Relaxed surfaces of Ge5P6 (C2/m)

Miller indices refer to the conventional cell with roughly a = 15.2 Å, b = 3.6 Å, c = 41.0 Å, beta = 106.9°. A slab's termination, or an adsorbate's site, needn't be the most stable one. Unless it was free, the lattice is the bulk crystal's, which may come from another functional.

A (100) slab (40 Ge and 48 P atoms), relaxed in r2SCAN:
88
Lattice="3.5876 0 0 0 40.9209 0 0 0 26.7472" pbc="T T F"
P 1.794 35.212 6.962
P 0 5.031 7.443
P 1.794 27.872 7.411
P 0 26.465 7.65
P 0 31.9 7.559
P 1.794 19.304 7.757
P 0 38.509 7.77
P 1.794 1.693 7.903
Ge 0 34.183 8.046
Ge 1.794 37.115 8.322
P 1.794 8.293 8.389
P 0 22.874 8.366
Ge 1.794 3.956 8.481
P 1.794 15.688 8.563
Ge 0 20.551 8.566
P 0 12.417 8.698
Ge 0 6.876 8.88
Ge 1.794 31.447 8.999
Ge 0 1.185 9.324
Ge 1.794 29.052 9.491
Ge 0 14.594 9.563
Ge 1.794 17.779 9.634
Ge 0 39.712 9.818
Ge 1.794 23.087 9.877
Ge 0 26.275 9.991
Ge 1.794 11.819 10.06
Ge 1.794 9.412 10.487
Ge 0 34.042 10.503
Ge 1.794 36.983 10.776
Ge 1.794 3.716 10.928
P 0 28.454 10.855
Ge 0 20.319 10.953
P 1.794 25.167 10.974
P 0 17.996 11.146
P 1.794 32.644 11.051
Ge 0 6.644 11.327
P 1.794 39.264 11.262
P 0 2.299 11.422
P 1.794 21.568 11.758
P 0 8.902 11.91
P 0 14.403 11.905
P 0 35.951 11.855
P 1.794 12.993 12.144
P 1.794 5.565 12.357
P 0 33.253 14.39
P 0 25.825 14.603
P 1.794 24.415 14.843
P 1.794 29.916 14.837
P 1.794 2.867 14.892
P 0 17.249 14.989
P 1.794 36.519 15.325
Ge 1.794 32.174 15.42
P 0 40.474 15.486
P 1.794 20.822 15.601
P 0 6.174 15.696
P 0 13.65 15.774
Ge 1.794 18.499 15.794
Ge 0 35.102 15.819
P 1.794 10.364 15.893
Ge 0 1.835 15.971
Ge 1.794 4.776 16.245
Ge 0 29.406 16.26
Ge 0 26.999 16.687
Ge 1.794 12.542 16.756
Ge 0 15.731 16.87
Ge 1.794 40.027 16.93
Ge 0 21.039 17.113
Ge 1.794 24.224 17.184
Ge 0 9.766 17.257
Ge 1.794 37.633 17.424
Ge 0 7.371 17.748
Ge 1.794 31.942 17.867
P 1.794 26.401 18.049
Ge 1.794 18.267 18.181
P 0 23.129 18.184
Ge 0 34.862 18.266
Ge 0 1.703 18.425
P 1.794 15.943 18.381
P 0 30.525 18.358
Ge 1.794 4.635 18.701
P 0 37.125 18.844
P 1.794 0.308 18.978
P 0 19.513 18.99
P 1.794 12.352 19.098
P 1.794 6.918 19.189
P 0 10.946 19.337
P 1.794 33.787 19.305
P 0 3.606 19.785

A (401) slab (60 Ge and 72 P atoms), relaxed in r2SCAN with the first 68 atoms held:
132
Lattice="3.5876 0 0 1.7938 84.2669 0 0 0 28.1435" pbc="T T F"
Ge 3.588 14.574 11.3
Ge 3.588 34.25 11.468
Ge 1.794 11.769 11.585
Ge 1.794 17.745 11.638
P 3.588 38.608 11.699
P 3.588 82.437 11.691
Ge 1.794 3.609 11.843
Ge 1.794 9.338 11.839
P 1.794 79.075 11.868
Ge 1.794 31.427 12.083
Ge 1.794 37.155 12.078
P 3.588 45.956 12.053
P 3.588 2.156 12.223
P 1.794 42.594 12.231
Ge 1.794 23.02 12.284
Ge 1.794 28.996 12.337
Ge 3.588 6.515 12.453
Ge 3.588 26.19 12.621
Ge 1.794 44.8 12.998
Ge 3.588 20.175 13.143
P 3.588 8.72 13.22
P 3.588 17.843 13.164
P 1.794 49.158 13.229
P 1.794 5.357 13.398
P 1.794 25.015 13.528
P 1.794 60.17 13.451
P 3.588 14.203 13.623
Ge 3.588 41.979 13.613
Ge 3.588 47.705 13.607
P 3.588 28.295 13.654
P 1.794 68.753 13.74
P 1.794 12.776 13.755
P 3.588 53.234 13.842
Ge 3.588 33.824 13.889
Ge 3.588 39.55 13.883
P 3.588 67.326 13.872
P 1.794 21.359 14.045
P 1.794 56.514 13.968
P 1.794 76.172 14.098
P 1.794 32.371 14.267
P 3.588 63.686 14.332
P 3.588 72.81 14.276
Ge 3.588 61.354 14.353
Ge 1.794 36.73 14.498
Ge 3.588 55.339 14.874
Ge 3.588 75.015 15.042
Ge 1.794 52.533 15.159
Ge 1.794 58.509 15.212
P 1.794 38.935 15.265
P 3.588 79.373 15.273
P 3.588 35.573 15.442
Ge 1.794 44.374 15.418
Ge 1.794 50.102 15.413
P 1.794 2.454 15.628
Ge 1.794 72.191 15.657
Ge 1.794 77.92 15.652
P 3.588 42.921 15.797
P 1.794 83.359 15.805
Ge 1.794 63.784 15.858
Ge 1.794 69.76 15.911
Ge 3.588 47.279 16.028
Ge 3.588 66.955 16.196
Ge 3.588 1.297 16.572
P 3.588 58.608 16.738
Ge 3.588 60.94 16.717
P 3.588 5.656 16.803
P 3.588 49.484 16.794
P 1.794 46.122 16.972
P 3.588 78.964 6.895
P 1.794 75.609 7.046
Ge 1.794 77.81 7.868
P 1.794 82.117 8.128
Ge 3.588 75.003 8.406
P 3.588 5.199 8.466
Ge 3.588 80.663 8.496
P 1.794 1.837 8.662
Ge 1.794 4.047 9.422
P 1.794 8.388 9.656
P 1.794 19.407 9.878
Ge 3.588 1.218 10.039
Ge 3.588 6.936 10.034
P 1.794 27.99 10.169
P 3.588 12.469 10.271
P 3.588 26.565 10.3
Ge 1.794 77.353 10.282
Ge 1.794 83.054 10.308
P 1.794 15.75 10.394
P 1.794 35.409 10.515
P 3.588 75.91 10.63
P 3.588 32.046 10.707
Ge 3.588 20.59 10.78
P 3.588 22.922 10.759
Ge 3.588 80.232 10.922
P 3.588 16.682 16.953
P 1.794 65.78 17.102
Ge 1.794 4.201 17.185
P 3.588 25.211 17.152
P 3.588 54.965 17.195
P 3.588 69.058 17.222
Ge 3.588 82.745 17.192
P 1.794 23.803 17.292
P 1.794 53.54 17.327
P 1.794 9.736 17.392
P 3.588 13.027 17.49
Ge 3.588 74.592 17.461
Ge 3.588 80.314 17.457
P 1.794 62.124 17.619
Ge 1.794 17.873 17.849
P 1.794 20.205 17.827
P 1.794 73.139 17.84
Ge 1.794 77.483 18.073
Ge 1.794 11.854 18.4
Ge 3.588 9.041 18.713
Ge 3.588 15.032 18.722
P 1.794 79.693 18.834
Ge 3.588 0.882 18.992
Ge 3.588 6.608 18.981
P 3.588 76.33 19.029
Ge 3.588 26.244 19.33
Ge 3.588 20.318 19.354
P 3.588 83.697 19.373
Ge 1.794 3.774 19.607
Ge 1.794 23.485 19.628
P 1.794 15.14 20.246
Ge 1.794 17.473 20.217
P 1.794 5.988 20.359
P 3.588 2.62 20.562
P 3.588 22.327 20.568
P 1.794 11.498 20.725
P 1.794 25.584 20.667
P 3.588 10.074 20.871
P 3.588 18.655 21.118

A (40-1) slab (60 Ge and 72 P atoms), relaxed in r2SCAN with the first 73 atoms held:
132
Lattice="3.5876 0 0 1.7938 80.0778 0 0 0 29.0207" pbc="T T F"
P 3.588 6.749 11.296
Ge 3.588 21.609 11.272
P 3.588 37.801 11.363
P 3.588 0.112 11.486
Ge 3.588 16.303 11.578
P 3.588 31.164 11.553
P 1.794 27.044 11.677
P 3.588 76.173 11.674
Ge 3.588 2.419 11.847
Ge 1.794 13.124 11.812
P 3.588 45.177 11.76
Ge 1.794 5.386 11.928
P 3.588 69.537 11.864
P 3.588 23.794 12.14
P 1.794 34.524 12.138
P 1.794 65.45 12.062
Ge 3.588 71.843 12.225
Ge 1.794 74.811 12.307
P 3.588 64.07 12.447
Ge 3.588 10.414 12.593
Ge 1.794 18.964 12.625
Ge 3.588 79.831 12.956
P 1.794 16.673 13.062
Ge 3.588 8.067 13.277
P 3.588 20.29 13.301
P 1.794 56.953 13.309
Ge 1.794 69.175 13.334
P 3.588 60.57 13.549
Ge 3.588 77.489 13.655
Ge 3.588 58.279 13.986
Ge 1.794 66.828 14.018
P 1.794 13.173 14.164
Ge 3.588 2.432 14.304
Ge 1.794 5.399 14.385
P 3.588 11.793 14.548
P 3.588 42.718 14.472
P 1.794 53.448 14.471
P 1.794 7.706 14.746
Ge 3.588 71.856 14.683
Ge 3.588 64.119 14.799
Ge 1.794 74.824 14.764
P 1.794 1.07 14.936
P 1.794 32.066 14.851
P 3.588 50.198 14.933
Ge 1.794 60.939 15.033
P 1.794 46.079 15.057
P 1.794 77.131 15.124
P 1.794 39.442 15.247
Ge 1.794 55.633 15.339
P 1.794 70.494 15.314
P 3.588 35.425 15.435
P 3.588 66.374 15.439
P 3.588 4.429 15.521
P 3.588 28.789 15.626
Ge 1.794 41.749 15.608
Ge 3.588 52.454 15.573
Ge 3.588 44.716 15.689
P 1.794 24.702 15.823
P 1.794 63.124 15.901
P 3.588 73.854 15.899
Ge 3.588 31.096 15.986
Ge 1.794 34.063 16.068
P 3.588 23.322 16.208
Ge 1.794 49.744 16.354
Ge 3.588 58.294 16.386
Ge 3.588 39.083 16.717
P 3.588 56.003 16.823
Ge 1.794 47.398 17.038
P 1.794 16.205 17.071
Ge 1.794 28.427 17.095
P 1.794 59.62 17.062
P 3.588 19.822 17.31
Ge 3.588 36.741 17.416
P 1.794 44.128 6.906
P 3.588 33.488 7.312
P 3.588 47.462 7.524
P 3.588 40.858 7.719
P 1.794 36.836 7.914
P 1.794 30.213 8.108
Ge 3.588 43.171 8.057
Ge 1.794 46.115 8.14
P 3.588 26.121 8.306
Ge 1.794 32.524 8.457
Ge 3.588 35.476 8.548
P 1.794 24.742 8.69
Ge 1.794 40.505 9.188
P 3.588 17.625 9.55
Ge 3.588 48.778 9.533
Ge 3.588 29.848 9.574
P 1.794 21.24 9.789
Ge 1.794 38.16 9.891
Ge 1.794 18.949 10.227
Ge 3.588 27.502 10.258
Ge 3.588 43.196 10.52
Ge 1.794 46.132 10.593
P 1.794 3.388 10.702
P 3.588 14.118 10.71
Ge 1.794 32.528 10.918
Ge 1.794 24.788 11.041
Ge 3.588 35.493 11.003
P 1.794 48.446 10.987
P 1.794 72.813 11.081
P 1.794 10.867 11.174
P 1.794 41.833 11.155
Ge 3.588 17.529 17.744
Ge 1.794 26.079 17.777
P 3.588 52.502 17.922
P 1.794 12.732 18.102
Ge 1.794 41.767 18.063
Ge 3.588 44.72 18.15
P 3.588 9.48 18.298
P 1.794 51.124 18.307
Ge 3.588 31.114 18.442
Ge 1.794 34.066 18.528
P 3.588 47.03 18.503
Ge 3.588 23.365 18.557
P 3.588 40.406 18.695
Ge 1.794 20.185 18.798
P 1.794 36.377 18.881
Ge 3.588 11.668 19.137
Ge 1.794 14.868 19.075
P 1.794 29.752 19.073
P 3.588 25.622 19.194
P 1.794 43.756 19.296
Ge 1.794 8.948 19.692
P 1.794 22.373 19.662
P 3.588 33.104 19.674
Ge 3.588 17.524 20.143
P 3.588 15.224 20.561
P 1.794 18.851 20.822
P 3.588 11.584 21.487
P 1.794 10.196 21.763
